Relaxed structures from a DFT study of interstitial H at the Si core of the basal 90° Shockley partial in SiC (P63mc)

They can include metastable forms and reference structures, such as a clean host or a free molecule. Learned potentials proposed many of the starting structures, and made any amorphous part.

The defect in the dipole's cell (C448HSi448, charge +3), relaxed in r2SCAN:
897
Lattice="19.5304 -20.1947 -1.4829 17.7455 20.1947 1.5496 0 0 12.3107" pbc="T T T"
C 7.012 -2.979 -0.084
Si 5.335 -2.253 -0.101
C 19.103 -17.969 -0.025
Si 20.909 -17.343 -0.029
C 20.984 -15.451 -0.007
C 15.686 -15.421 -0.005
Si 17.469 -14.795 -0.002
Si 22.78 -14.827 -0.002
C 17.498 -12.906 0.017
C 22.815 -12.921 0.023
Si 15.739 -12.271 0.018
Si 21.044 -12.286 0.022
Si 26.39 -12.319 0.045
C 10.429 -10.416 0.026
C 15.735 -10.396 0.035
C 21.052 -10.39 0.04
C 26.399 -10.398 0.05
Si 13.964 -9.775 0.035
Si 19.273 -9.759 0.041
Si 24.619 -9.754 0.047
C 8.648 -7.951 0.006
Si 10.42 -7.353 0.038
C 31.81 -5.313 0.035
Si 6.936 -4.851 -0.032
Si 28.174 -4.604 0.033
C 33.725 -2.807 0.005
C 28.157 -2.613 0.003
Si 31.958 -2.167 -0.002
C 13.941 -7.9 0.052
C 19.25 -7.863 0.059
C 24.615 -7.833 0.06
C 29.973 -7.827 0.05
Si 15.696 -7.257 0.06
Si 21.021 -7.234 0.062
Si 26.397 -7.192 0.061
C 10.412 -5.507 0.062
C 15.644 -5.374 0.083
C 20.969 -5.338 0.081
C 26.38 -5.26 0.071
Si 12.138 -4.817 0.083
Si 17.39 -4.728 0.086
Si 22.735 -4.701 0.086
C 12.084 -2.933 0.13
C 17.278 -2.835 0.107
C 22.625 -2.799 0.113
Si 15.478 -2.218 0.119
Si 20.786 -2.191 0.108
Si 26.219 -2.116 0.1
C 15.255 -0.333 0.146
C 20.577 -0.304 0.128
Si 18.759 0.325 0.121
Si 23.989 0.382 0.14
Si 10.32 -2.406 0.155
C 25.801 -0.239 0.206
Si 13.425 0.279 0.195
C 9.898 -0.573 0.451
C 8.311 -0.558 1.101
C 4.437 -2.875 1.45
Si 7.891 -2.391 1.442
C 2.931 -0.318 1.417
C 29.351 -0.193 1.388
Si 4.763 0.293 1.368
C 4.939 2.184 1.432
Si 6.781 2.767 1.439
Si 18.256 -17.328 1.516
C 23.658 -15.471 1.533
C 18.328 -15.44 1.533
Si 14.84 -14.769 1.539
Si 20.116 -14.81 1.536
Si 7.767 -7.347 1.538
C 7.78 -5.494 1.521
C 30.97 -2.739 1.542
Si 2.716 -2.213 1.454
Si 34.672 -2.189 1.536
Si 29.157 -2.104 1.53
C 34.877 -0.292 1.51
Si 36.693 0.335 1.512
Si 31.427 0.432 1.477
C 31.572 2.292 1.521
Si 33.375 2.896 1.527
Si 28.179 3.013 1.522
C 6.821 4.676 1.494
Si 29.949 5.456 1.546
Si 10.431 10.431 1.543
C 15.8 12.311 1.533
C 21.101 12.284 1.535
Si 17.586 12.931 1.529
Si 22.872 12.89 1.535
Si 12.243 12.968 1.532
C 17.644 14.826 1.509
C 22.909 14.764 1.512
Si 14.101 15.481 1.509
Si 19.438 15.452 1.503
C 19.553 17.35 1.474
Si 17.813 17.995 1.477
C 14.855 -12.894 1.555
C 20.151 -12.912 1.557
C 25.489 -12.946 1.577
Si 13.093 -12.265 1.556
Si 18.386 -12.279 1.559
Si 23.714 -12.298 1.567
C 13.087 -10.405 1.57
C 18.388 -10.393 1.576
C 23.725 -10.39 1.582
Si 11.313 -9.802 1.568
Si 16.614 -9.762 1.578
Si 21.943 -9.757 1.582
Si 27.292 -9.756 1.592
C 11.302 -7.945 1.578
C 16.588 -7.874 1.596
C 21.929 -7.85 1.598
C 27.296 -7.823 1.597
Si 13.053 -7.295 1.593
Si 18.351 -7.243 1.6
Si 23.706 -7.218 1.602
Si 29.08 -7.188 1.588
C 13.019 -5.424 1.618
C 18.295 -5.355 1.62
C 23.668 -5.311 1.619
C 29.09 -5.244 1.576
Si 9.542 -4.915 1.602
Si 14.751 -4.751 1.626
Si 20.051 -4.717 1.623
Si 25.446 -4.662 1.622
Si 30.918 -4.667 1.568
C 19.935 -2.822 1.643
Si 18.12 -2.203 1.647
C 10.511 2.085 1.647
C 15.938 2.203 1.645
C 21.252 2.232 1.635
C 26.442 2.366 1.611
Si 12.303 2.769 1.645
Si 17.694 2.841 1.633
Si 22.975 2.895 1.625
C 12.237 4.672 1.602
C 17.614 4.728 1.606
C 22.922 4.766 1.602
C 28.178 4.848 1.552
Si 8.628 5.285 1.561
Si 14.019 5.332 1.6
Si 19.373 5.371 1.6
Si 24.659 5.441 1.592
C 8.637 7.219 1.554
C 13.992 7.24 1.577
C 19.34 7.26 1.58
C 24.645 7.301 1.577
C 29.952 7.316 1.565
Si 12.204 7.861 1.569
Si 17.556 7.882 1.576
Si 22.866 7.901 1.576
Si 28.181 7.929 1.567
C 12.207 9.778 1.551
C 17.551 9.772 1.556
C 22.857 9.768 1.561
Si 15.776 10.407 1.551
Si 21.088 10.4 1.555
Si 26.397 10.385 1.566
C 9.558 -3.087 1.666
C 14.652 -2.859 1.657
C 25.368 -2.743 1.655
Si 12.866 -2.259 1.678
Si 23.491 -2.171 1.654
C 17.919 -0.316 1.661
C 23.242 -0.278 1.695
Si 16.1 0.31 1.676
Si 21.406 0.345 1.667
Si 26.409 0.565 1.707
C 12.577 -0.377 1.76
Si 10.704 0.186 1.891
Si 7.495 0.207 2.748
C 5.62 -0.36 2.878
Si 20.909 -17.343 3.048
Si 6.936 -4.851 3.046
C 7.012 -2.979 2.994
Si 5.335 -2.253 2.976
C 32.215 -0.261 3.007
Si 2.08 0.322 2.965
Si 34.05 0.356 3.038
Si 29.058 0.586 2.988
C 7.686 2.105 2.968
C 2.242 2.213 2.987
Si 4.061 2.826 2.979
Si 5.933 5.331 3.035
C 20.29 14.808 3.047
Si 22.072 15.423 3.042
Si 16.782 15.464 3.045
C 16.892 17.364 3.021
C 19.104 -17.969 3.051
C 20.985 -15.45 3.071
C 15.69 -15.421 3.073
Si 17.471 -14.795 3.076
Si 22.78 -14.827 3.076
C 17.499 -12.906 3.094
C 22.815 -12.921 3.101
Si 15.74 -12.27 3.097
Si 21.044 -12.286 3.1
Si 26.39 -12.319 3.123
C 10.428 -10.415 3.104
C 15.736 -10.395 3.113
C 21.052 -10.39 3.117
C 26.399 -10.398 3.128
Si 13.964 -9.775 3.113
Si 19.273 -9.759 3.119
Si 24.619 -9.755 3.125
C 8.648 -7.951 3.083
C 13.941 -7.9 3.13
C 19.251 -7.863 3.136
C 24.615 -7.833 3.138
C 29.973 -7.827 3.129
Si 10.42 -7.353 3.116
Si 15.696 -7.257 3.138
Si 21.021 -7.234 3.14
Si 26.398 -7.194 3.139
C 10.412 -5.507 3.139
C 31.81 -5.313 3.107
Si 28.186 -4.617 3.122
C 33.727 -2.807 3.078
C 28.184 -2.647 3.103
Si 31.963 -2.162 3.069
C 34.203 2.242 3.062
C 28.989 2.382 3.077
Si 9.545 2.692 3.139
Si 30.789 2.965 3.077
C 9.529 4.626 3.118
C 14.935 4.711 3.145
C 20.276 4.74 3.143
C 25.554 4.826 3.128
C 30.805 4.817 3.087
Si 11.32 5.295 3.131
Si 16.705 5.356 3.14
Si 22.023 5.391 3.138
Si 27.304 5.475 3.098
C 11.311 7.22 3.109
C 16.671 7.253 3.117
C 21.996 7.27 3.118
C 27.297 7.325 3.103
Si 9.531 7.861 3.094
Si 14.883 7.872 3.113
Si 20.216 7.889 3.115
Si 25.52 7.92 3.112
C 9.537 9.787 3.082
C 14.882 9.773 3.093
C 20.208 9.769 3.097
C 25.512 9.773 3.106
Si 13.106 10.413 3.087
Si 18.437 10.405 3.092
Si 23.737 10.391 3.098
C 13.127 12.329 3.071
C 18.458 12.301 3.071
C 23.74 12.26 3.079
Si 14.922 12.942 3.068
Si 20.235 12.92 3.069
C 14.975 14.843 3.05
C 15.644 -5.375 3.16
C 20.969 -5.339 3.158
C 26.386 -5.265 3.15
Si 12.138 -4.817 3.161
Si 17.39 -4.728 3.163
Si 22.735 -4.702 3.161
C 12.084 -2.933 3.208
C 17.277 -2.835 3.184
C 22.625 -2.801 3.183
Si 10.32 -2.406 3.233
Si 15.478 -2.218 3.197
Si 20.788 -2.193 3.182
Si 26.289 -2.128 3.186
C 15.255 -0.334 3.224
C 20.58 -0.306 3.196
Si 18.761 0.325 3.195
Si 24.038 0.415 3.224
C 13.245 2.171 3.196
C 18.606 2.216 3.174
C 23.878 2.276 3.172
Si 15.016 2.819 3.179
Si 20.348 2.859 3.167
Si 25.577 2.982 3.179
C 26.109 -0.217 3.309
Si 13.424 0.279 3.272
C 9.897 -0.573 3.529
C 8.31 -0.558 4.179
Si 4.763 0.293 4.446
C 4.437 -2.875 4.527
Si 7.891 -2.391 4.52
Si 2.716 -2.213 4.532
C 2.931 -0.318 4.495
C 29.661 -0.217 4.481
C 4.939 2.184 4.51
Si 6.781 2.767 4.517
C 18.007 19.892 4.53
Si 18.259 -17.328 4.594
C 23.658 -15.471 4.611
C 18.33 -15.439 4.611
Si 14.843 -14.766 4.617
Si 20.117 -14.809 4.614
C 14.858 -12.891 4.633
C 20.152 -12.912 4.635
Si 13.095 -12.264 4.636
Si 18.387 -12.279 4.637
Si 23.714 -12.298 4.645
C 13.088 -10.405 4.649
Si 11.313 -9.801 4.646
Si 7.767 -7.346 4.616
C 7.78 -5.494 4.599
Si 30.931 -4.677 4.649
C 31.005 -2.767 4.624
Si 34.674 -2.189 4.612
Si 29.223 -2.097 4.606
C 34.877 -0.291 4.579
Si 36.694 0.335 4.586
Si 31.469 0.396 4.563
C 31.593 2.278 4.6
Si 33.38 2.893 4.607
Si 28.166 3.046 4.645
C 6.821 4.676 4.572
C 28.181 4.874 4.63
Si 8.628 5.285 4.638
Si 29.952 5.465 4.633
C 8.637 7.219 4.632
C 29.954 7.323 4.644
Si 12.204 7.861 4.646
Si 28.181 7.929 4.646
C 12.207 9.778 4.628
C 17.551 9.772 4.634
C 22.858 9.767 4.639
Si 10.431 10.43 4.621
Si 15.776 10.407 4.628
Si 21.088 10.4 4.633
Si 26.397 10.386 4.644
C 15.8 12.311 4.609
C 21.101 12.284 4.612
Si 17.586 12.931 4.607
Si 22.872 12.89 4.613
Si 12.243 12.968 4.606
C 17.645 14.825 4.586
C 22.909 14.764 4.59
Si 14.102 15.481 4.585
Si 19.438 15.452 4.581
C 19.554 17.35 4.55
Si 17.815 17.995 4.554
C 25.489 -12.946 4.655
C 18.389 -10.392 4.654
C 23.725 -10.39 4.66
Si 16.615 -9.762 4.655
Si 21.943 -9.757 4.66
Si 27.292 -9.756 4.671
C 11.302 -7.944 4.655
C 16.588 -7.874 4.673
C 21.929 -7.85 4.676
C 27.297 -7.822 4.676
Si 13.053 -7.295 4.67
Si 18.351 -7.243 4.678
Si 23.706 -7.217 4.679
Si 29.082 -7.188 4.67
C 13.019 -5.423 4.696
C 18.295 -5.355 4.698
C 23.669 -5.309 4.695
C 29.097 -5.246 4.662
Si 9.542 -4.915 4.68
Si 14.751 -4.751 4.704
Si 20.051 -4.717 4.7
Si 25.447 -4.66 4.694
C 9.558 -3.086 4.744
C 14.652 -2.859 4.734
C 19.936 -2.821 4.719
C 25.369 -2.742 4.712
Si 18.121 -2.203 4.723
Si 23.496 -2.175 4.717
C 17.922 -0.316 4.735
C 23.261 -0.284 4.739
Si 21.412 0.346 4.725
C 10.51 2.085 4.725
C 15.938 2.203 4.722
C 21.253 2.231 4.707
C 26.439 2.393 4.717
Si 12.302 2.769 4.722
Si 17.695 2.841 4.709
Si 22.976 2.894 4.713
C 12.237 4.672 4.68
C 17.614 4.727 4.683
C 22.923 4.765 4.679
Si 14.019 5.331 4.678
Si 19.373 5.37 4.678
Si 24.66 5.439 4.669
C 13.992 7.24 4.654
C 19.34 7.26 4.657
C 24.646 7.3 4.653
Si 17.556 7.882 4.653
Si 22.867 7.901 4.654
Si 12.866 -2.259 4.756
C 12.577 -0.377 4.838
Si 16.101 0.31 4.753
Si 10.704 0.186 4.968
Si 26.675 0.569 4.969
Si 7.494 0.207 5.826
C 5.62 -0.36 5.957
Si 2.078 0.322 6.042
Si 28.857 0.568 5.957
C 7.686 2.105 6.046
C 19.107 -17.969 6.13
Si 20.909 -17.343 6.126
C 20.985 -15.45 6.149
Si 6.935 -4.85 6.123
C 7.011 -2.979 6.072
Si 5.334 -2.253 6.054
C 32.264 -0.272 6.09
Si 34.066 0.352 6.122
C 2.242 2.213 6.065
C 34.212 2.24 6.14
C 29.027 2.404 6.141
Si 4.06 2.826 6.057
Si 30.788 2.962 6.147
Si 5.933 5.331 6.112
C 13.126 12.33 6.148
C 18.458 12.301 6.149
Si 14.922 12.941 6.145
Si 20.235 12.92 6.147
C 14.976 14.842 6.126
C 20.29 14.808 6.124
Si 22.072 15.424 6.12
Si 16.782 15.463 6.122
C 16.894 17.364 6.097
C 15.693 -15.422 6.15
Si 17.472 -14.795 6.154
Si 22.78 -14.827 6.154
C 17.5 -12.906 6.172
C 22.815 -12.921 6.179
Si 15.741 -12.27 6.174
Si 21.044 -12.286 6.178
Si 26.39 -12.319 6.201
C 10.429 -10.415 6.181
C 15.736 -10.395 6.191
C 21.052 -10.39 6.195
C 26.399 -10.398 6.206
Si 13.964 -9.774 6.191
Si 19.273 -9.759 6.196
Si 24.62 -9.753 6.203
C 8.648 -7.951 6.161
C 13.941 -7.899 6.207
C 19.251 -7.862 6.214
C 24.616 -7.831 6.216
C 29.975 -7.828 6.209
Si 10.42 -7.353 6.194
Si 15.696 -7.256 6.215
Si 21.022 -7.233 6.218
Si 26.399 -7.189 6.217
C 10.412 -5.507 6.217
C 15.645 -5.374 6.238
C 20.97 -5.337 6.235
C 26.385 -5.254 6.227
C 31.816 -5.319 6.189
Si 12.138 -4.817 6.239
Si 17.39 -4.728 6.241
Si 22.736 -4.699 6.238
Si 28.182 -4.595 6.196
C 33.741 -2.815 6.159
C 28.174 -2.592 6.169
Si 31.983 -2.166 6.15
C 18.606 2.216 6.25
Si 9.545 2.692 6.216
Si 20.348 2.857 6.245
Si 25.556 2.989 6.238
C 9.528 4.626 6.195
C 14.935 4.711 6.222
C 20.276 4.739 6.219
C 25.546 4.833 6.212
C 30.817 4.822 6.163
Si 11.32 5.295 6.209
Si 16.706 5.356 6.217
Si 22.023 5.391 6.216
Si 27.299 5.475 6.18
C 11.311 7.22 6.187
C 16.672 7.253 6.195
C 21.996 7.27 6.195
C 27.296 7.325 6.184
Si 9.531 7.861 6.172
Si 14.883 7.872 6.19
Si 20.216 7.889 6.193
Si 25.519 7.92 6.19
C 9.538 9.787 6.161
C 14.883 9.773 6.17
C 20.208 9.769 6.175
C 25.511 9.774 6.183
Si 13.106 10.413 6.164
Si 18.437 10.405 6.169
Si 23.737 10.391 6.176
C 23.74 12.26 6.157
C 12.084 -2.933 6.285
C 17.278 -2.835 6.261
C 22.629 -2.796 6.254
Si 10.32 -2.406 6.311
Si 15.478 -2.218 6.274
Si 20.791 -2.191 6.256
Si 26.223 -2.105 6.266
C 15.256 -0.333 6.301
C 20.59 -0.303 6.265
Si 13.425 0.279 6.349
Si 18.765 0.326 6.267
Si 24.002 0.377 6.306
C 13.245 2.171 6.273
C 23.864 2.264 6.253
Si 15.016 2.819 6.256
C 25.8 -0.238 6.38
C 9.897 -0.573 6.607
C 8.31 -0.558 7.257
C 29.647 -0.184 7.512
Si 4.762 0.293 7.524
C 4.436 -2.875 7.605
Si 7.891 -2.39 7.598
Si 2.715 -2.213 7.61
C 2.929 -0.318 7.573
Si 31.459 0.392 7.603
C 4.939 2.184 7.588
Si 6.78 2.767 7.594
C 6.821 4.676 7.65
C 19.554 17.35 7.628
Si 17.815 17.995 7.631
C 18.005 19.892 7.608
Si 18.257 -17.328 7.672
C 23.658 -15.471 7.689
C 18.33 -15.439 7.689
Si 14.842 -14.769 7.692
Si 20.117 -14.809 7.691
C 14.856 -12.893 7.71
C 20.152 -12.912 7.712
C 25.488 -12.946 7.732
Si 13.094 -12.265 7.711
Si 18.387 -12.279 7.714
Si 23.714 -12.297 7.723
C 13.088 -10.405 7.726
C 18.389 -10.392 7.732
C 23.725 -10.389 7.738
Si 11.313 -9.801 7.723
Si 16.615 -9.761 7.733
Si 21.943 -9.757 7.738
Si 27.292 -9.754 7.748
C 11.302 -7.944 7.733
Si 7.767 -7.347 7.694
Si 13.054 -7.295 7.748
Si 29.081 -7.182 7.746
C 7.78 -5.494 7.677
C 29.094 -5.234 7.735
Si 30.93 -4.67 7.725
C 31.002 -2.76 7.698
Si 34.679 -2.19 7.692
Si 29.221 -2.064 7.677
C 34.887 -0.292 7.665
Si 36.695 0.335 7.668
C 31.599 2.278 7.673
Si 33.381 2.892 7.682
Si 28.178 3.015 7.689
C 28.177 4.853 7.709
Si 8.628 5.285 7.716
Si 24.653 5.444 7.747
Si 29.95 5.457 7.704
C 8.637 7.219 7.71
C 13.993 7.24 7.732
C 19.34 7.259 7.734
C 24.642 7.304 7.731
C 29.952 7.318 7.721
Si 12.204 7.861 7.724
Si 17.556 7.882 7.731
Si 22.865 7.903 7.731
Si 28.18 7.93 7.723
C 12.208 9.778 7.706
C 17.551 9.772 7.711
C 22.856 9.769 7.717
Si 10.431 10.43 7.7
Si 15.776 10.407 7.706
Si 21.087 10.401 7.71
Si 26.397 10.386 7.721
C 15.8 12.311 7.687
C 21.1 12.285 7.69
Si 17.586 12.931 7.684
Si 22.872 12.89 7.691
Si 12.245 12.966 7.687
C 17.645 14.825 7.664
C 22.909 14.765 7.668
Si 14.107 15.477 7.665
Si 19.438 15.452 7.658
C 16.588 -7.874 7.751
C 21.928 -7.85 7.754
C 27.297 -7.819 7.753
Si 18.351 -7.242 7.756
Si 23.705 -7.216 7.757
C 13.019 -5.423 7.774
C 18.296 -5.354 7.775
C 23.665 -5.31 7.773
Si 9.542 -4.915 7.757
Si 14.751 -4.751 7.781
Si 20.051 -4.716 7.777
Si 25.442 -4.658 7.775
C 9.558 -3.086 7.821
C 14.652 -2.859 7.812
C 19.937 -2.819 7.794
C 25.35 -2.748 7.802
Si 12.866 -2.259 7.834
Si 18.122 -2.202 7.799
Si 23.477 -2.165 7.802
C 17.924 -0.315 7.81
C 23.206 -0.278 7.84
Si 16.103 0.31 7.828
Si 21.398 0.343 7.816
C 10.511 2.085 7.803
C 15.938 2.203 7.799
C 21.243 2.231 7.788
C 26.434 2.373 7.782
Si 12.303 2.769 7.8
Si 17.695 2.84 7.786
Si 22.968 2.889 7.787
C 12.237 4.672 7.757
C 17.614 4.727 7.76
C 22.918 4.764 7.757
Si 14.019 5.331 7.755
Si 19.373 5.37 7.755
C 12.578 -0.377 7.916
Si 26.356 0.564 7.936
Si 10.704 0.186 8.046
H 27.709 0.139 8.57
Si 7.494 0.207 8.903
C 5.62 -0.36 9.034
C 7.011 -2.979 9.149
Si 5.334 -2.253 9.132
Si 2.077 0.322 9.123
Si 29.09 0.573 9.076
C 7.686 2.105 9.124
C 2.241 2.213 9.144
Si 4.06 2.826 9.136
C 19.102 -17.969 9.21
Si 20.908 -17.344 9.205
C 20.984 -15.45 9.227
C 15.69 -15.423 9.228
Si 17.47 -14.796 9.231
Si 22.78 -14.827 9.232
C 17.499 -12.906 9.25
C 8.648 -7.951 9.239
Si 6.935 -4.851 9.201
C 33.737 -2.812 9.236
C 28.169 -2.587 9.243
Si 31.978 -2.161 9.226
C 32.244 -0.264 9.167
Si 34.053 0.353 9.197
C 34.211 2.241 9.219
C 29.011 2.383 9.22
Si 30.795 2.96 9.217
C 30.812 4.817 9.239
Si 5.932 5.331 9.19
Si 9.531 7.861 9.249
C 9.537 9.787 9.238
C 14.883 9.773 9.248
Si 13.106 10.412 9.243
Si 18.437 10.405 9.247
C 13.128 12.328 9.227
C 18.458 12.301 9.227
C 23.74 12.26 9.235
Si 14.923 12.94 9.224
Si 20.235 12.92 9.225
C 14.978 14.84 9.206
C 20.289 14.809 9.202
Si 22.072 15.424 9.198
Si 16.784 15.463 9.2
C 16.897 17.363 9.177
C 22.815 -12.921 9.256
Si 15.74 -12.271 9.252
Si 21.044 -12.286 9.255
Si 26.39 -12.319 9.278
C 10.428 -10.416 9.259
C 15.736 -10.396 9.268
C 21.052 -10.39 9.272
C 26.399 -10.397 9.283
Si 13.964 -9.775 9.269
Si 19.273 -9.759 9.274
Si 24.619 -9.753 9.28
C 13.941 -7.9 9.285
C 19.25 -7.863 9.292
C 24.616 -7.83 9.293
C 29.974 -7.827 9.284
Si 10.42 -7.353 9.271
Si 15.696 -7.256 9.293
Si 21.02 -7.234 9.295
Si 26.399 -7.188 9.294
C 10.412 -5.507 9.295
C 15.645 -5.374 9.316
C 20.968 -5.338 9.313
C 26.383 -5.256 9.305
C 31.814 -5.319 9.265
Si 12.139 -4.817 9.316
Si 17.391 -4.727 9.318
Si 22.733 -4.7 9.316
Si 28.178 -4.589 9.27
C 17.28 -2.834 9.339
C 22.619 -2.8 9.338
Si 20.783 -2.189 9.337
Si 26.214 -2.092 9.342
Si 18.758 0.325 9.349
C 18.602 2.216 9.329
C 23.857 2.264 9.329
Si 9.546 2.692 9.294
Si 15.016 2.819 9.334
Si 20.344 2.858 9.323
Si 25.551 2.988 9.324
C 9.528 4.626 9.273
C 14.936 4.711 9.3
C 20.274 4.74 9.299
C 25.543 4.833 9.283
Si 11.32 5.295 9.287
Si 16.706 5.355 9.295
Si 22.021 5.391 9.292
Si 27.297 5.475 9.252
C 11.311 7.22 9.265
C 16.672 7.253 9.273
C 21.996 7.27 9.273
C 27.295 7.326 9.259
Si 14.884 7.872 9.268
Si 20.216 7.889 9.271
Si 25.518 7.921 9.267
C 20.208 9.769 9.252
C 25.511 9.774 9.261
Si 23.736 10.391 9.253
C 12.084 -2.933 9.363
Si 10.32 -2.406 9.388
Si 15.48 -2.218 9.352
C 15.258 -0.333 9.378
C 20.569 -0.303 9.351
Si 13.426 0.28 9.427
Si 23.986 0.375 9.407
C 13.246 2.171 9.351
C 25.788 -0.218 9.486
C 9.898 -0.573 9.684
C 8.311 -0.558 10.334
C 29.675 -0.213 10.624
Si 4.763 0.293 10.601
C 4.437 -2.875 10.683
Si 7.891 -2.39 10.675
Si 2.716 -2.213 10.688
C 2.931 -0.318 10.651
Si 36.687 0.336 10.75
Si 31.46 0.391 10.705
C 4.939 2.184 10.665
Si 6.781 2.767 10.672
C 6.821 4.676 10.727
C 17.645 14.825 10.743
C 22.909 14.765 10.745
Si 14.105 15.479 10.742
Si 19.438 15.452 10.737
C 19.553 17.35 10.707
Si 17.813 17.995 10.711
C 18.002 19.892 10.691
Si 18.254 -17.328 10.751
C 23.658 -15.471 10.766
C 18.327 -15.44 10.767
Si 14.838 -14.769 10.768
Si 20.115 -14.81 10.769
C 14.856 -12.894 10.787
C 20.151 -12.912 10.79
C 25.488 -12.946 10.81
Si 13.093 -12.266 10.789
Si 18.386 -12.279 10.792
Si 23.714 -12.298 10.8
C 13.087 -10.406 10.804
C 18.388 -10.393 10.809
C 23.725 -10.39 10.815
Si 11.313 -9.802 10.8
Si 16.614 -9.762 10.811
Si 21.942 -9.757 10.815
Si 27.292 -9.755 10.825
C 11.302 -7.944 10.81
C 16.588 -7.874 10.829
C 21.928 -7.851 10.831
C 27.296 -7.82 10.83
Si 7.767 -7.347 10.771
Si 13.054 -7.295 10.826
Si 18.351 -7.243 10.833
Si 23.704 -7.217 10.835
Si 29.08 -7.184 10.821
C 7.78 -5.494 10.754
C 29.093 -5.238 10.809
Si 9.542 -4.915 10.835
Si 25.44 -4.661 10.85
Si 30.928 -4.674 10.8
C 30.999 -2.766 10.774
Si 34.67 -2.189 10.771
Si 29.217 -2.083 10.752
C 34.863 -0.29 10.75
C 31.594 2.275 10.751
C 26.426 2.401 10.85
Si 33.377 2.892 10.758
Si 28.161 3.037 10.772
C 12.237 4.672 10.835
C 17.614 4.727 10.839
C 22.919 4.766 10.835
C 28.18 4.869 10.78
Si 8.628 5.285 10.794
Si 14.019 5.331 10.833
Si 19.373 5.37 10.834
Si 24.655 5.441 10.823
Si 29.951 5.462 10.78
C 8.636 7.219 10.787
C 13.992 7.24 10.81
C 19.34 7.26 10.813
C 24.644 7.302 10.81
C 29.954 7.321 10.797
Si 12.204 7.861 10.802
Si 17.556 7.882 10.809
Si 22.865 7.902 10.809
Si 28.181 7.928 10.8
C 12.207 9.778 10.784
C 17.551 9.772 10.789
C 22.857 9.768 10.794
Si 10.431 10.431 10.776
Si 15.776 10.407 10.784
Si 21.087 10.401 10.788
Si 26.397 10.385 10.799
C 15.8 12.311 10.766
C 21.1 12.285 10.768
Si 17.586 12.931 10.763
Si 22.872 12.89 10.769
Si 12.245 12.967 10.763
C 13.019 -5.423 10.851
C 18.295 -5.354 10.853
C 23.664 -5.311 10.851
Si 14.751 -4.751 10.859
Si 20.051 -4.716 10.857
C 9.558 -3.087 10.899
C 14.653 -2.859 10.889
C 19.936 -2.82 10.877
C 25.345 -2.751 10.877
Si 12.866 -2.259 10.911
Si 18.121 -2.201 10.88
Si 23.472 -2.171 10.882
C 17.921 -0.315 10.893
C 23.187 -0.287 10.924
Si 16.101 0.31 10.909
Si 21.386 0.342 10.896
C 10.511 2.085 10.88
C 15.937 2.203 10.878
C 21.242 2.231 10.867
Si 12.303 2.769 10.878
Si 17.694 2.84 10.866
Si 22.967 2.892 10.86
C 12.578 -0.377 10.993
Si 26.591 0.56 11.039
Si 10.704 0.186 11.123
Si 7.495 0.207 11.981
Si 28.784 0.564 12.029
C 5.621 -0.36 12.111
Si 2.078 0.322 12.198
C 7.686 2.105 12.201
C 2.242 2.213 12.221
Si 4.06 2.826 12.213
C 32.199 -0.266 12.274
Si 34.043 0.357 12.291
C 34.201 2.242 12.3
C 29.008 2.388 12.281
Si 30.773 2.956 12.284
C 30.81 4.816 12.314
Si 5.933 5.331 12.268
Si 27.301 5.472 12.33
C 11.311 7.22 12.342
C 27.297 7.323 12.339
Si 9.531 7.861 12.327
Si 14.883 7.872 12.346
Si 20.216 7.889 12.348
Si 25.519 7.919 12.346
C 9.537 9.787 12.315
C 14.882 9.773 12.326
C 20.208 9.769 12.33
C 25.512 9.773 12.339
Si 13.106 10.413 12.321
Si 18.437 10.405 12.325
Si 23.737 10.39 12.331
C 13.127 12.33 12.306
C 18.458 12.301 12.305
C 23.74 12.26 12.312
Si 14.922 12.942 12.302
Si 20.235 12.92 12.302
C 14.975 14.843 12.285
C 20.29 14.808 12.28
Si 22.072 15.424 12.276
Si 16.781 15.464 12.278
C 16.891 17.365 12.256
C 13.245 2.171 12.429
C 18.604 2.216 12.409
C 23.863 2.266 12.404
Si 9.546 2.692 12.371
Si 15.016 2.819 12.412
Si 20.346 2.858 12.402
Si 25.555 2.99 12.372
C 9.529 4.626 12.35
C 14.935 4.711 12.378
C 20.275 4.74 12.377
C 25.546 4.833 12.366
Si 11.32 5.295 12.364
Si 16.706 5.356 12.373
Si 22.022 5.392 12.371
C 16.672 7.253 12.351
C 21.996 7.271 12.351
C 18.004 19.892 13.766
